Relaxed surfaces of CaMgSi (P4/nmm)

Miller indices refer to the conventional cell with roughly a = 4.3 Å, c = 7.1 Å. A slab's termination, or an adsorbate's site, needn't be the most stable one. Unless it was free, the lattice is the bulk crystal's, which may come from another functional.

A (001) slab (4 Ca, 4 Mg and 4 Si atoms), relaxed in r2SCAN:
12
Lattice="4.381 0 0 0 4.381 0 0 0 27.3342" pbc="T T F"
Ca 1.095 1.095 7.574
Si 3.286 3.286 8.32
Mg 3.286 1.095 10.03
Mg 1.095 3.286 10.03
Si 1.095 1.095 11.705
Ca 3.286 3.286 12.54
Ca 1.095 1.095 14.794
Si 3.286 3.286 15.629
Mg 3.286 1.095 17.305
Mg 1.095 3.286 17.305
Si 1.095 1.095 19.014
Ca 3.286 3.286 19.76
